Relaxed point defects in Dy2FeN3 (Immm)

Each is one defect in a periodic cell, named by the atoms that it adds and removes. Nearby atoms may have rearranged, and its site needn't be the most stable one. Unless it was free, the lattice is the bulk crystal's, which may come from another functional.

One interstitial Ni atom (Dy24Fe12N36Ni), relaxed in r2SCAN with the lattice free:
73
Lattice="-6.776 7.3771 0 -8.474 -1.8478 -6.1026 -8.474 -1.8478 6.1027" pbc="T T T"
Fe -8.469 -1.847 -6.09
Dy -10.15 -0.004 -4.266
Dy -13.545 0.438 -4.263
Dy -13.551 3.775 -4.266
N -11.703 -1.843 -4.112
N -11.803 1.905 -4.112
N -15.228 5.531 -4.118
N -13.553 0.06 -1.962
N -20.335 3.595 -1.962
N -16.939 -0.021 -1.935
N -10.162 -0.019 -1.942
N -6.769 -0.013 -1.939
N -3.395 -0.013 -1.939
N -16.949 3.676 -1.935
N -13.554 3.678 -1.946
N -10.157 3.674 -1.94
N -6.783 3.677 -1.94
Dy -15.255 -1.867 -1.821
Dy -11.857 -1.855 -1.821
Dy -8.477 -1.841 -1.795
Dy -18.614 1.796 -1.782
Dy -8.458 1.81 -1.802
Dy -5.08 1.81 -1.777
Dy -15.274 1.86 -1.782
Dy -11.835 1.863 -1.776
Dy -11.86 5.54 -1.777
Dy -8.482 5.54 -1.802
N -16.934 -1.858 0.019
N -13.556 -1.861 -0.028
N -10.178 -1.864 0.019
Fe -20.292 0.007 -0.013
Fe -16.936 -0.021 0.022
Fe -13.561 -0.016 -0.007
Fe -10.169 -0.027 0.013
Fe -6.772 -0.018 0.037
Fe -3.392 -0.009 0.037
N -20.321 1.838 0.02
N -16.944 1.828 0.027
N -13.567 1.817 0.02
N -10.158 1.813 0.012
N -6.798 1.853 0.028
N -3.355 1.859 0.022
Fe -13.596 3.648 -0.013
Fe -20.327 3.671 -0.007
Fe -16.952 3.676 0.022
Fe -10.123 3.652 -0.009
Fe -6.817 3.699 -0.009
N -13.585 5.491 0.022
N -10.142 5.498 0.028
N -6.782 5.538 0.012
Dy -15.241 -1.853 1.836
Dy -11.871 -1.869 1.836
Ni -5.082 -0.013 1.84
Dy -11.864 1.728 1.837
Dy -18.63 1.842 1.845
Dy -15.258 1.813 1.845
Dy -8.472 1.819 1.838
Dy -11.869 5.065 1.84
Dy -15.264 5.507 1.837
Dy -8.469 5.532 1.838
N -16.932 -0.02 1.985
N -13.554 -0.034 1.981
N -10.186 -0.028 1.984
N -6.935 -0.031 1.991
N -13.612 3.598 1.991
N -10.124 3.601 1.987
N -20.334 3.69 1.981
N -16.956 3.675 1.985
N -6.816 3.75 1.987
N -11.86 1.825 4.157
N -15.252 5.522 4.161
Dy -10.162 -0.033 4.307
Dy -13.579 3.64 4.326
